Relaxed point defects in B2PAs (Pmc21)

Each is one defect in a periodic cell, named by the atoms that it adds and removes. Nearby atoms may have rearranged, and its site needn't be the most stable one. Unless it was free, the lattice is the bulk crystal's, which may come from another functional.

One P vacancy (As16B32P15, charge -1, atomic moments summing to 1 μB), relaxed in r2SCAN+rVV10:
63
Lattice="-6.539 5.6687 5.4263 -6.539 5.6687 -5.4263 -6.539 -5.6687 5.4263" pbc="T T T"
As -8.152 4.74 -3.407
B -9.8 3.734 -2.661
B -6.536 3.72 -2.665
B -8.246 6.665 -2.749
As -11.457 0.967 -0.665
As -8.182 0.962 -0.687
As -4.91 0.961 -0.693
As -1.645 0.957 -0.695
P -9.811 3.759 -0.684
P -6.54 3.759 -0.688
As -11.442 6.625 -0.684
As -8.161 6.645 -0.714
B -8.173 4.667 -0.058
B -3.275 1.948 0.043
B -6.543 1.952 0.047
B -11.453 4.651 -0.047
B -9.806 7.62 0.045
B -9.814 1.951 0.056
B -13.077 7.619 0.052
As -11.435 -0.964 2.03
As -8.18 -0.96 2.028
As -4.897 -0.954 2.025
P -9.809 1.907 2.031
P -6.527 1.916 2.026
P -3.252 1.925 2.015
As -14.714 4.701 2.031
As -11.471 4.664 2.03
As -8.178 4.7 2.018
P -13.08 7.576 2.03
P -9.805 7.564 2.016
B -8.181 6.659 2.647
B -11.265 0.901 2.736
B -8.161 1.008 2.666
B -4.897 1.01 2.666
B -14.724 6.683 2.661
B -11.443 6.66 2.655
B -9.806 -1.976 2.76
B -6.54 -1.939 2.755
B -16.357 3.726 2.76
B -9.814 3.712 2.762
B -6.543 3.721 2.764
B -13.113 3.852 2.842
P -9.811 -1.915 4.737
P -6.548 -1.925 4.74
As -11.434 0.959 4.731
As -8.174 0.96 4.742
P -16.353 3.76 4.738
P -13.089 3.773 4.739
P -9.813 3.755 4.741
P -6.541 3.758 4.743
B -6.567 -3.732 5.34
B -11.446 -1.006 5.379
B -8.176 -1.01 5.38
B -17.984 4.662 5.381
B -14.724 4.664 5.384
B -11.443 4.666 5.38
B -8.178 4.662 5.373
B -13.071 1.959 5.471
B -9.806 1.952 5.485
P -13.077 1.911 7.45
As -11.448 -0.958 7.453
P -9.804 1.922 7.457
B -11.439 1.01 8.091

One P vacancy (As16B32P15, charge -2, atomic moments summing to 0.5 μB), loosely relaxed in r2SCAN+rVV10:
63
Lattice="-6.539 5.6687 5.4263 -6.539 5.6687 -5.4263 -6.539 -5.6687 5.4263" pbc="T T T"
As -8.18 4.727 -3.4
B -9.813 3.712 -2.67
B -6.548 3.718 -2.671
B -8.323 6.609 -2.718
As -11.476 0.981 -0.662
As -8.185 0.962 -0.696
As -4.899 0.962 -0.699
As -1.602 0.984 -0.664
P -9.813 3.758 -0.69
P -6.541 3.757 -0.691
As -11.442 6.632 -0.695
As -8.172 6.637 -0.719
B -11.452 4.66 -0.052
B -8.175 4.665 -0.055
B -6.542 1.947 0.041
B -13.077 7.623 0.044
B -9.805 7.622 0.048
B -3.265 1.943 0.051
B -9.815 1.951 0.051
As -11.445 -0.96 2.026
As -8.175 -0.958 2.017
As -4.9 -0.945 2.017
P -9.806 1.907 2.027
P -6.55 1.919 2.022
P -3.263 1.901 2.027
As -14.688 4.676 2.029
As -11.463 4.681 2.027
As -8.179 4.709 2.019
P -13.081 7.573 2.023
P -9.805 7.578 2.017
B -4.92 1.028 2.65
B -11.432 6.673 2.649
B -11.265 0.915 2.739
B -8.167 1.009 2.657
B -14.729 6.671 2.651
B -8.183 6.669 2.666
B -9.803 -1.962 2.759
B -6.535 -1.93 2.761
B -16.344 3.712 2.755
B -9.809 3.716 2.759
B -6.542 3.726 2.762
B -13.075 3.851 2.828
P -9.802 -1.917 4.739
P -6.538 -1.94 4.745
As -11.44 0.963 4.743
As -8.173 0.959 4.739
P -16.349 3.757 4.736
P -13.08 3.766 4.715
P -9.807 3.76 4.74
P -6.542 3.768 4.743
B -6.54 -3.71 5.417
B -11.442 -1.017 5.377
B -8.165 -1.015 5.378
B -17.98 4.668 5.375
B -14.718 4.661 5.373
B -11.443 4.663 5.373
B -8.179 4.674 5.376
B -13.078 1.956 5.481
B -9.804 1.956 5.484
As -11.44 -0.96 7.453
P -13.079 1.913 7.458
P -9.818 1.909 7.455
B -11.44 0.997 8.095

One As vacancy (As15B32P16, charge -3, atomic moments summing to 0.9 μB), loosely relaxed in r2SCAN+rVV10:
63
Lattice="-6.539 5.6687 5.4263 -6.539 5.6687 -5.4263 -6.539 -5.6687 5.4263" pbc="T T T"
As -8.182 4.729 -3.43
B -8.15 6.734 -2.775
B -9.806 3.724 -2.663
B -6.567 3.7 -2.678
As -11.444 0.963 -0.692
As -8.182 0.958 -0.703
As -4.905 0.969 -0.701
As -1.629 0.958 -0.704
P -9.834 3.775 -0.675
P -6.562 3.755 -0.694
As -11.445 6.615 -0.657
As -8.17 6.645 -0.693
B -11.445 4.662 -0.151
B -6.554 1.954 0.042
B -3.256 1.955 0.042
B -8.184 4.677 -0.05
B -13.077 7.629 0.046
B -9.813 7.628 0.045
B -13.072 1.954 0.054
B -9.817 1.955 0.053
As -11.446 -1.048 2.012
As -8.17 -0.94 1.997
P -12.991 1.905 2.035
P -9.897 1.906 2.034
P -6.549 1.943 2.016
P -3.261 1.944 2.015
As -14.561 4.695 2.03
As -8.326 4.693 2.029
P -13.078 7.561 2.023
P -9.811 7.561 2.022
As -4.907 -0.934 2.069
B -11.444 0.874 2.639
B -14.72 6.668 2.635
B -8.17 6.667 2.634
B -9.785 -1.968 2.748
B -8.2 1.065 2.651
B -4.905 1.057 2.673
B -16.301 3.749 2.731
B -6.586 3.748 2.731
B -11.444 6.827 2.702
B -6.546 -1.945 2.764
B -12.318 3.531 2.902
B -10.571 3.531 2.902
P -9.788 -1.912 4.732
As -11.444 0.92 4.727
As -8.179 0.976 4.733
P -12.977 3.738 4.728
P -9.912 3.737 4.728
P -16.342 3.757 4.707
P -6.546 3.757 4.707
P -6.517 -1.895 4.751
B -14.688 4.645 5.313
B -8.201 4.646 5.313
B -11.445 -1.036 5.368
B -8.167 -0.991 5.377
B -17.983 4.644 5.353
B -13.059 1.939 5.482
B -9.83 1.939 5.482
B -11.444 4.686 5.458
As -11.443 -0.962 7.441
P -13.081 1.911 7.448
P -9.807 1.911 7.448
B -11.444 1.012 8.083

One As vacancy (As15B32P16, charge -2, atomic moments summing to 0.5 μB), loosely relaxed in r2SCAN+rVV10:
63
Lattice="-6.539 5.6687 5.4263 -6.539 5.6687 -5.4263 -6.539 -5.6687 5.4263" pbc="T T T"
As -8.179 4.728 -3.422
B -8.15 6.73 -2.77
B -9.802 3.72 -2.665
B -6.563 3.707 -2.672
As -11.445 0.959 -0.697
As -8.179 0.956 -0.7
As -4.905 0.971 -0.692
As -1.634 0.956 -0.701
P -9.833 3.765 -0.678
P -6.562 3.756 -0.685
As -8.173 6.643 -0.693
As -11.445 6.601 -0.645
B -11.445 4.642 -0.124
B -13.072 1.946 0.048
B -9.818 1.946 0.047
B -6.552 1.951 0.05
B -8.192 4.673 -0.049
B -3.259 1.951 0.05
B -13.077 7.622 0.052
B -9.812 7.621 0.052
As -11.445 -1.035 2.014
As -8.172 -0.94 2.005
P -12.994 1.907 2.026
P -9.896 1.91 2.025
P -6.552 1.934 2.023
P -3.258 1.935 2.023
As -14.529 4.692 2.021
As -8.356 4.691 2.019
P -13.075 7.567 2.027
P -9.814 7.567 2.027
As -4.907 -0.944 2.063
B -11.444 0.887 2.638
B -14.707 6.66 2.641
B -8.183 6.658 2.64
B -4.905 1.036 2.681
B -8.201 1.062 2.657
B -16.283 3.74 2.741
B -6.603 3.74 2.74
B -11.444 6.844 2.718
B -9.788 -1.962 2.755
B -6.55 -1.949 2.762
B -12.372 3.606 2.82
B -10.522 3.606 2.819
P -9.787 -1.912 4.742
P -6.518 -1.904 4.749
As -11.444 0.917 4.727
As -8.177 0.975 4.734
P -12.991 3.745 4.723
P -9.899 3.745 4.721
P -16.339 3.75 4.718
P -6.549 3.751 4.717
B -14.687 4.647 5.328
B -8.202 4.647 5.327
B -11.444 -1.033 5.371
B -8.158 -0.995 5.38
B -17.983 4.649 5.354
B -11.445 4.686 5.448
B -13.058 1.938 5.473
B -9.83 1.938 5.473
As -11.442 -0.957 7.443
P -13.087 1.901 7.443
P -9.803 1.902 7.443
B -11.444 1.01 8.081

One As vacancy (As15B32P16, charge -4, atomic moments summing to 0.5 μB), loosely relaxed in r2SCAN+rVV10:
63
Lattice="-6.539 5.6687 5.4263 -6.539 5.6687 -5.4263 -6.539 -5.6687 5.4263" pbc="T T T"
As -8.182 4.747 -3.424
B -8.155 6.751 -2.776
B -9.808 3.73 -2.668
B -6.577 3.69 -2.681
As -11.444 0.965 -0.69
As -8.177 0.96 -0.705
As -4.905 0.978 -0.725
As -1.635 0.961 -0.706
P -6.557 3.749 -0.701
P -9.83 3.773 -0.679
As -11.445 6.628 -0.657
As -8.176 6.646 -0.688
B -11.446 4.669 -0.169
B -8.177 4.676 -0.058
B -6.548 1.953 0.043
B -3.263 1.954 0.044
B -13.072 1.956 0.052
B -9.818 1.956 0.052
B -13.076 7.634 0.053
B -9.814 7.634 0.052
As -11.445 -1.077 2.011
As -8.168 -0.921 2.004
P -12.988 1.897 2.036
P -9.9 1.898 2.036
P -6.545 1.957 2.016
P -3.265 1.958 2.016
As -14.575 4.693 2.028
As -8.313 4.692 2.027
P -13.069 7.56 2.03
P -9.82 7.56 2.03
As -4.907 -0.93 2.062
B -11.444 0.854 2.63
B -14.722 6.669 2.626
B -8.168 6.668 2.624
B -9.774 -1.979 2.745
B -8.195 1.082 2.65
B -4.905 1.066 2.669
B -16.312 3.757 2.732
B -6.576 3.756 2.731
B -11.445 6.872 2.7
B -6.543 -1.939 2.759
B -12.285 3.469 2.941
B -10.603 3.469 2.94
P -9.793 -1.919 4.725
P -6.522 -1.896 4.747
As -11.444 0.922 4.722
As -8.175 0.978 4.738
P -12.971 3.727 4.729
P -9.917 3.727 4.729
P -16.342 3.756 4.709
P -6.547 3.757 4.708
B -14.683 4.648 5.312
B -8.205 4.649 5.311
B -11.445 -1.039 5.366
B -8.174 -0.992 5.371
B -17.983 4.633 5.352
B -13.064 1.937 5.488
B -9.825 1.938 5.488
B -11.445 4.676 5.451
As -11.443 -0.954 7.443
P -13.081 1.916 7.45
P -9.807 1.917 7.45
B -11.444 1.031 8.085

One B vacancy (As16B31P16, charge -3), relaxed in r2SCAN+rVV10:
63
Lattice="-6.539 5.6687 5.4263 -6.539 5.6687 -5.4263 -6.539 -5.6687 5.4263" pbc="T T T"
As -8.19 4.698 -3.404
B -8.183 6.668 -2.765
B -6.549 3.722 -2.659
B -9.836 3.726 -2.646
As -4.906 0.879 -0.651
As -11.446 0.953 -0.688
As -8.165 0.96 -0.674
As -1.651 0.959 -0.675
P -9.818 3.749 -0.684
P -6.549 3.761 -0.683
As -11.445 6.627 -0.685
As -8.183 6.617 -0.681
B -8.193 4.657 -0.054
B -13.081 1.941 0.049
B -9.812 1.943 0.049
B -6.517 1.966 0.039
B -3.297 1.966 0.04
B -11.446 4.658 -0.029
B -13.079 7.622 0.055
B -9.812 7.623 0.056
As -4.907 -0.978 1.907
As -11.446 -0.962 2.03
As -8.162 -0.971 2.024
P -13.087 1.911 2.027
P -9.805 1.912 2.027
P -6.529 1.905 2.024
P -3.286 1.906 2.025
As -14.712 4.701 2.025
As -11.448 4.707 2.044
As -8.181 4.702 2.023
P -13.074 7.58 2.035
P -9.819 7.582 2.036
B -11.445 1.012 2.667
B -8.171 1 2.662
B -4.908 0.978 2.678
B -14.715 6.675 2.668
B -11.446 6.699 2.692
B -8.178 6.676 2.668
B -9.804 -1.945 2.769
B -6.517 -1.944 2.782
B -16.352 3.715 2.766
B -13.106 3.702 2.785
B -9.787 3.704 2.783
B -6.541 3.716 2.764
P -9.804 -1.907 4.746
P -6.535 -1.921 4.744
As -8.17 0.948 4.746
P -16.362 3.763 4.746
P -13.111 3.77 4.74
P -9.781 3.769 4.739
P -6.53 3.762 4.744
As -11.447 0.99 4.751
B -11.446 -0.993 5.368
B -8.161 -1.012 5.374
B -17.985 4.649 5.37
B -14.737 4.64 5.362
B -8.155 4.639 5.359
B -13.106 1.965 5.466
B -9.788 1.965 5.464
As -11.446 -0.963 7.451
P -13.086 1.923 7.452
P -9.806 1.924 7.451
B -11.446 1.01 8.082

One B vacancy (As16B31P16, charge -1), relaxed in r2SCAN+rVV10:
63
Lattice="-6.539 5.6687 5.4263 -6.539 5.6687 -5.4263 -6.539 -5.6687 5.4263" pbc="T T T"
As -8.175 4.716 -3.403
B -9.815 3.718 -2.66
B -6.54 3.719 -2.669
B -8.145 6.681 -2.745
As -11.605 0.913 -0.698
As -8.223 0.95 -0.7
As -4.859 0.956 -0.701
As -1.466 0.954 -0.716
P -9.843 3.755 -0.683
P -6.543 3.761 -0.695
As -11.434 6.628 -0.687
As -8.177 6.619 -0.682
B -11.476 4.668 -0.063
B -8.185 4.653 -0.045
B -13.078 7.602 0.049
B -9.916 1.963 0.066
B -6.535 1.968 0.051
B -3.156 1.97 0.06
B -9.793 7.632 0.057
As -11.441 -0.954 2.024
As -8.178 -0.946 2.016
As -4.903 -0.949 2.019
P -13.066 1.922 2.008
P -9.834 1.919 2.035
P -6.536 1.914 2.025
P -3.237 1.918 2.03
As -14.698 4.706 2.014
As -11.459 4.705 2.016
As -8.175 4.704 2.029
P -13.078 7.58 2.029
P -9.797 7.585 2.032
B -11.466 1.011 2.69
B -8.185 1.017 2.657
B -4.89 1.014 2.657
B -14.721 6.67 2.659
B -11.436 6.672 2.656
B -8.164 6.665 2.655
B -9.807 -1.949 2.763
B -6.545 -1.911 2.752
B -16.337 3.722 2.763
B -13.079 3.7 2.782
B -9.819 3.725 2.766
B -6.539 3.708 2.767
P -9.79 -1.906 4.74
P -6.57 -1.906 4.703
As -11.436 0.957 4.747
As -8.194 0.978 4.74
P -16.337 3.749 4.737
P -6.538 3.722 4.744
P -13.079 3.769 4.74
P -9.815 3.771 4.741
B -11.439 -1.013 5.382
B -8.162 -0.974 5.358
B -17.981 4.641 5.369
B -14.72 4.671 5.377
B -11.437 4.678 5.377
B -8.154 4.664 5.37
B -13.076 1.954 5.474
B -9.818 1.981 5.489
P -13.075 1.931 7.433
As -11.442 -0.967 7.454
P -9.818 1.916 7.464
B -11.455 0.99 8.089

One B vacancy (As16B31P16, charge -2, atomic moments summing to 0.6 μB), relaxed in r2SCAN+rVV10:
63
Lattice="-6.539 5.6687 5.4263 -6.539 5.6687 -5.4263 -6.539 -5.6687 5.4263" pbc="T T T"
As -8.176 4.715 -3.408
B -9.81 3.719 -2.662
B -6.54 3.72 -2.669
B -8.15 6.684 -2.744
As -11.572 0.958 -0.691
As -8.205 0.965 -0.692
As -4.873 0.964 -0.692
As -1.507 0.96 -0.691
P -9.83 3.757 -0.682
P -6.539 3.757 -0.69
As -11.428 6.64 -0.685
As -8.18 6.622 -0.681
B -11.467 4.677 -0.068
B -9.877 1.952 0.048
B -6.539 1.954 0.046
B -3.202 1.952 0.048
B -8.181 4.651 -0.047
B -13.079 7.611 0.045
B -9.794 7.634 0.056
As -11.442 -0.953 2.019
As -8.176 -0.951 2.021
As -4.903 -0.951 2.02
P -13.078 1.92 2.005
P -9.831 1.914 2.025
P -6.539 1.912 2.024
P -3.247 1.914 2.025
As -14.699 4.703 2.018
As -11.459 4.703 2.018
As -8.177 4.705 2.03
P -13.078 7.58 2.027
P -9.799 7.581 2.031
B -11.468 1.016 2.682
B -8.185 1.017 2.659
B -4.893 1.016 2.66
B -14.719 6.674 2.659
B -11.438 6.674 2.659
B -8.176 6.664 2.665
B -9.808 -1.949 2.764
B -6.54 -1.916 2.757
B -16.339 3.72 2.763
B -13.079 3.699 2.784
B -9.818 3.72 2.762
B -6.539 3.713 2.766
P -9.789 -1.912 4.745
P -6.54 -1.911 4.71
As -11.439 0.953 4.745
As -8.189 0.971 4.741
P -6.539 3.743 4.747
P -16.339 3.756 4.741
P -13.079 3.771 4.745
P -9.818 3.756 4.741
B -11.437 -1.018 5.379
B -8.152 -0.992 5.358
B -17.976 4.655 5.36
B -14.717 4.675 5.376
B -11.44 4.674 5.376
B -8.181 4.655 5.36
B -13.078 1.951 5.477
B -9.824 1.965 5.482
P -13.078 1.922 7.44
As -11.44 -0.963 7.456
P -9.818 1.913 7.456
B -11.441 0.995 8.091

One interstitial P atom (As16B32P17, charge +1), loosely relaxed in r2SCAN+rVV10:
65
Lattice="-6.539 5.6687 5.4263 -6.539 5.6687 -5.4263 -6.539 -5.6687 5.4263" pbc="T T T"
As -8.184 4.723 -3.415
B -8.154 6.678 -2.76
B -9.801 3.729 -2.667
B -6.563 3.714 -2.7
As -8.24 0.866 -0.669
As -4.864 0.913 -0.728
As -11.484 0.957 -0.702
As -1.636 0.961 -0.701
P -9.816 3.746 -0.686
P -6.528 3.818 -0.736
As -11.435 6.608 -0.676
As -8.183 6.631 -0.688
B -11.453 4.641 -0.054
B -8.182 4.66 -0.056
B -13.101 1.947 0.05
B -3.261 1.933 0.047
B -6.357 2.058 0.036
B -9.88 1.939 0.074
B -9.822 7.604 0.053
P -7.788 2.046 1.46
P -5.807 2.201 1.906
As -8.247 -1.063 2.018
As -11.476 -0.978 2.016
As -4.919 -0.988 2.022
P -13.136 1.905 2.024
P -3.19 1.893 2.026
As -14.714 4.698 2.024
As -11.469 4.689 2.018
As -8.186 4.699 2.02
P -9.834 7.549 2.019
P -13.089 7.573 2.001
P -10.081 1.871 2.059
B -11.46 6.648 2.631
B -14.713 6.682 2.636
B -8.525 0.833 2.657
B -4.731 0.916 2.71
B -11.613 0.97 2.685
B -8.185 6.677 2.662
B -9.869 -2.011 2.766
B -6.567 -1.949 2.768
B -16.353 3.722 2.752
B -13.093 3.705 2.761
B -9.854 3.692 2.77
B -6.448 3.851 2.77
P -9.825 -1.925 4.742
P -6.554 -1.918 4.738
As -11.464 0.978 4.746
As -8.205 0.951 4.701
P -16.377 3.733 4.727
P -13.087 3.732 4.734
P -9.816 3.752 4.739
P -6.536 3.759 4.73
B -11.437 -0.972 5.365
B -8.187 -1.015 5.365
B -6.552 1.938 5.42
B -14.735 4.587 5.381
B -11.46 4.639 5.376
B -17.992 4.657 5.369
B -8.181 4.663 5.355
B -13.093 1.943 5.484
B -9.812 1.958 5.475
As -11.395 -0.829 7.444
P -13.093 1.921 7.45
P -9.797 1.953 7.453
B -11.428 1.094 8.087

One interstitial P atom (As16B32P17, charge +3), loosely relaxed in r2SCAN+rVV10:
65
Lattice="-6.539 5.6687 5.4263 -6.539 5.6687 -5.4263 -6.539 -5.6687 5.4263" pbc="T T T"
As -8.174 4.717 -3.401
B -8.174 6.679 -2.763
B -9.806 3.716 -2.698
B -6.541 3.716 -2.7
As -8.172 0.818 -0.775
As -11.487 0.93 -0.703
As -4.856 0.932 -0.704
As -1.633 0.981 -0.671
P -9.917 3.807 -0.743
P -6.427 3.807 -0.745
As -11.445 6.64 -0.671
As -8.173 6.67 -0.698
B -11.494 4.685 -0.027
B -8.172 4.677 -0.05
B -13.08 7.624 0.049
B -13.073 1.962 0.07
B -9.86 1.957 0.072
B -6.485 1.958 0.069
B -3.272 1.963 0.069
B -9.816 7.608 0.072
P -8.173 2.794 0.645
As -11.439 -0.964 2.03
As -8.171 -0.985 2.042
As -4.907 -0.963 2.03
P -13.086 1.909 2.04
P -3.26 1.91 2.039
As -14.711 4.689 2.022
As -11.462 4.708 2.037
P -13.072 7.575 2.022
P -9.816 7.596 2.035
P -9.876 1.878 2.102
P -6.47 1.878 2.101
As -8.171 4.791 2.116
B -14.713 6.67 2.605
B -11.499 0.978 2.695
B -8.174 0.976 2.668
B -4.847 0.978 2.695
B -11.441 6.675 2.661
B -8.173 6.758 2.697
B -9.816 -1.947 2.774
B -6.529 -1.948 2.775
B -16.34 3.713 2.77
B -13.083 3.712 2.771
B -9.832 3.728 2.781
B -6.513 3.727 2.781
P -9.795 -1.91 4.745
P -6.55 -1.91 4.746
P -16.353 3.733 4.74
P -13.069 3.732 4.741
As -11.44 0.972 4.756
As -8.174 0.963 4.755
P -9.804 3.765 4.757
P -6.541 3.764 4.756
B -11.39 -0.983 5.399
B -8.173 -1.011 5.371
B -17.973 4.649 5.384
B -14.711 4.585 5.412
B -11.45 4.65 5.383
B -8.173 4.672 5.377
B -13.069 1.938 5.499
B -9.806 1.956 5.476
P -9.814 1.907 7.449
As -11.423 -0.96 7.462
P -13.068 1.927 7.462
B -11.444 1.006 8.089

One interstitial P atom (As16B32P17, charge -1), loosely relaxed in r2SCAN+rVV10:
65
Lattice="-6.539 5.6687 5.4263 -6.539 5.6687 -5.4263 -6.539 -5.6687 5.4263" pbc="T T T"
As -8.193 4.754 -3.395
B -6.57 3.728 -2.707
B -9.81 3.759 -2.669
B -8.115 6.708 -2.747
As -4.966 0.941 -0.689
As -11.496 0.997 -0.699
As -1.682 0.976 -0.695
P -6.582 3.732 -0.743
P -9.828 3.757 -0.681
As -8.179 6.634 -0.672
As -11.429 6.596 -0.621
B -6.736 1.843 -0.23
B -9.865 1.945 0.036
B -13.131 1.959 0.048
B -11.469 4.636 -0.031
B -8.181 4.654 -0.049
B -3.323 1.938 0.084
B -9.823 7.611 0.079
P -7.45 1.982 1.493
As -11.467 -0.951 2.035
As -8.249 -1.041 2.007
As -4.934 -0.928 2.028
P -13.099 1.923 2.025
P -9.953 1.879 2.02
As -14.709 4.702 1.976
As -11.443 4.689 2.035
As -8.128 4.673 2.038
P -13.114 7.574 1.993
P -9.849 7.56 2.042
P -3.168 1.906 2.052
P -5.609 2.414 2.119
B -14.787 6.66 2.532
B -8.425 0.863 2.624
B -11.54 1.018 2.659
B -11.472 6.652 2.653
B -8.195 6.687 2.66
B -9.878 -2.003 2.778
B -6.571 -1.93 2.754
B -4.688 0.957 2.805
B -16.329 3.741 2.759
B -13.08 3.724 2.756
B -9.807 3.696 2.755
B -6.385 3.967 2.937
As -14.873 6.54 4.551
P -6.57 -1.911 4.728
As -11.48 0.969 4.724
As -8.201 0.97 4.683
P -16.381 3.734 4.736
P -13.103 3.75 4.733
P -9.828 3.765 4.725
P -9.853 -1.928 4.754
P -6.542 3.821 4.818
B -8.205 -1.011 5.337
B -14.758 4.623 5.346
B -11.485 -1.011 5.386
B -9.832 1.968 5.437
B -6.552 1.961 5.433
B -17.98 4.692 5.4
B -11.471 4.655 5.373
B -8.207 4.687 5.393
B -13.096 1.959 5.483
P -9.814 1.99 7.401
As -11.376 -0.772 7.466
P -13.101 1.943 7.453
B -11.428 1.154 8.081

One interstitial P atom (As16B32P17, charge -3), loosely relaxed in r2SCAN+rVV10:
65
Lattice="-6.539 5.6687 5.4263 -6.539 5.6687 -5.4263 -6.539 -5.6687 5.4263" pbc="T T T"
As -8.175 4.688 -3.421
B -8.172 6.729 -2.882
B -9.787 3.637 -2.683
B -6.56 3.641 -2.665
As -8.145 6.743 -0.835
As -11.444 0.946 -0.69
As -4.881 0.951 -0.688
As -1.62 0.954 -0.707
P -9.777 3.744 -0.712
P -6.532 3.75 -0.681
As -11.393 6.61 -0.654
As -8.16 0.963 -0.604
B -8.141 4.793 -0.285
B -13.059 1.949 0.033
B -3.265 1.947 0.031
B -11.404 4.63 -0.035
B -9.785 7.654 0.048
B -9.834 1.941 0.099
B -6.488 1.947 0.108
B -13.063 7.567 0.085
As -8.639 5.347 1.561
As -11.502 -0.998 2.049
As -8.161 -0.946 2.036
P -13.086 1.917 1.999
P -3.259 1.916 2
As -11.378 4.652 2.047
P -9.802 7.698 2.043
As -4.847 -0.991 2.05
P -9.998 1.717 2.061
P -6.338 1.759 2.072
As -14.714 4.679 2.056
P -13.079 7.512 2.054
P -8.176 3.382 2.244
B -11.603 0.919 2.674
B -4.745 0.928 2.69
B -8.154 1.02 2.654
B -14.701 6.627 2.717
B -11.394 6.661 2.663
B -8.121 6.92 2.672
B -9.837 -1.873 2.782
B -6.501 -1.906 2.771
B -16.382 3.722 2.753
B -13.066 3.704 2.761
B -9.978 3.41 2.93
B -6.414 3.498 2.889
P -6.517 -1.911 4.745
As -8.156 0.942 4.736
P -16.354 3.776 4.735
P -13.057 3.769 4.735
P -9.806 -1.902 4.75
As -11.461 0.94 4.751
P -9.845 3.681 4.809
P -6.498 3.695 4.794
B -8.171 4.608 5.325
B -11.452 -1.029 5.385
B -8.162 -1.016 5.392
B -17.981 4.644 5.402
B -14.703 4.642 5.377
B -11.434 4.647 5.404
B -9.796 1.884 5.513
B -13.056 1.982 5.466
P -13.024 1.988 7.449
As -11.514 -1.003 7.458
P -9.783 1.832 7.475
B -11.457 0.979 8.085

One interstitial P atom (As16B32P17, charge +2, atomic moments summing to 0.5 μB), loosely relaxed in r2SCAN+rVV10:
65
Lattice="-6.539 5.6687 5.4263 -6.539 5.6687 -5.4263 -6.539 -5.6687 5.4263" pbc="T T T"
As -8.173 4.71 -3.388
B -8.174 6.681 -2.756
B -9.815 3.716 -2.686
B -6.53 3.715 -2.687
As -11.489 0.939 -0.704
As -4.854 0.939 -0.704
As -1.633 0.975 -0.674
P -9.945 3.842 -0.737
P -6.399 3.842 -0.738
As -11.448 6.638 -0.665
As -8.173 6.688 -0.687
B -8.173 4.703 -0.071
B -11.525 4.688 -0.031
B -13.082 1.961 0.071
B -9.883 1.956 0.091
B -6.462 1.956 0.09
B -3.263 1.962 0.07
B -13.081 7.625 0.054
B -9.828 7.614 0.074
P -8.172 2.811 0.455
As -11.435 -0.958 2.035
As -8.172 -0.986 2.047
As -4.911 -0.959 2.037
P -13.085 1.907 2.043
P -3.26 1.907 2.042
As -14.711 4.684 2.026
As -11.46 4.702 2.038
P -13.07 7.576 2.029
P -9.815 7.592 2.038
P -9.867 1.876 2.091
P -6.479 1.875 2.09
As -8.172 4.765 2.099
B -14.712 6.663 2.616
B -11.489 0.988 2.703
B -8.173 0.979 2.668
B -4.856 0.988 2.703
B -11.439 6.67 2.661
B -8.174 6.736 2.691
B -9.812 -1.952 2.778
B -6.533 -1.952 2.779
B -16.343 3.709 2.775
B -13.081 3.708 2.777
B -9.826 3.719 2.78
B -6.519 3.719 2.778
P -9.778 -1.911 4.747
P -6.567 -1.912 4.748
P -16.366 3.731 4.746
P -13.057 3.731 4.747
As -14.712 6.463 4.657
As -11.437 0.971 4.762
As -8.174 0.956 4.752
P -9.806 3.765 4.756
P -6.539 3.764 4.755
B -11.36 -0.979 5.394
B -8.173 -1.016 5.379
B -14.712 4.565 5.413
B -17.975 4.657 5.389
B -11.449 4.658 5.39
B -8.172 4.666 5.384
B -13.057 1.946 5.501
B -9.804 1.957 5.481
As -11.425 -0.966 7.463
P -13.07 1.923 7.466
P -9.814 1.908 7.455
B -11.445 1.002 8.088

One interstitial As atom (As17B32P16, charge +1), loosely relaxed in r2SCAN+rVV10:
65
Lattice="-6.539 5.6687 5.4263 -6.539 5.6687 -5.4263 -6.539 -5.6687 5.4263" pbc="T T T"
As -8.216 4.615 -3.392
B -8.484 6.517 -2.771
B -9.842 3.665 -2.639
B -6.542 3.717 -2.639
As -11.387 0.907 -0.717
As -1.688 0.851 -0.679
As -8.155 0.96 -0.684
As -4.926 0.962 -0.684
P -9.802 3.74 -0.661
P -6.532 3.748 -0.67
As -11.44 6.643 -0.662
As -8.172 6.623 -0.72
B -12.94 2.027 -0.024
B -11.418 4.69 -0.042
B -8.163 4.655 -0.048
B -9.784 1.926 0.072
B -6.543 1.946 0.068
B -3.315 1.94 0.097
B -13.067 7.61 0.079
B -9.784 7.623 0.058
P -14.35 2.065 1.415
As -12.271 2.215 1.911
As -11.422 -1.017 2.041
As -4.91 -0.975 2.034
As -8.161 -0.945 2.029
P -6.563 1.903 2.043
As -14.718 4.715 2.033
As -8.152 4.69 2.038
As -11.373 4.851 2.039
P -13.069 7.591 2.043
P -9.764 7.614 2.035
P -9.683 1.875 2.053
P -3.521 1.869 2.083
B -8.152 6.671 2.64
B -6.539 -1.951 2.733
B -8.108 1.007 2.686
B -5.048 0.968 2.706
B -14.705 6.685 2.68
B -11.399 6.773 2.678
B -9.764 -1.958 2.777
B -11.183 0.848 2.763
B -16.374 3.694 2.786
B -9.792 3.714 2.773
B -6.531 3.701 2.78
B -12.997 3.918 2.812
P -6.512 -1.85 4.694
P -9.816 3.729 4.747
P -9.793 -1.925 4.757
As -11.399 0.925 4.784
As -8.155 0.966 4.755
P -6.525 3.727 4.753
P -16.332 3.75 4.754
P -13.057 3.772 4.757
B -11.432 -1.037 5.398
B -8.161 -1.003 5.382
B -13.061 1.94 5.429
B -17.976 4.634 5.393
B -8.172 4.582 5.397
B -14.702 4.665 5.379
B -11.429 4.662 5.387
B -9.794 1.935 5.504
P -13.063 1.904 7.438
As -11.45 -0.981 7.466
P -9.809 1.889 7.468
B -11.433 0.979 8.07
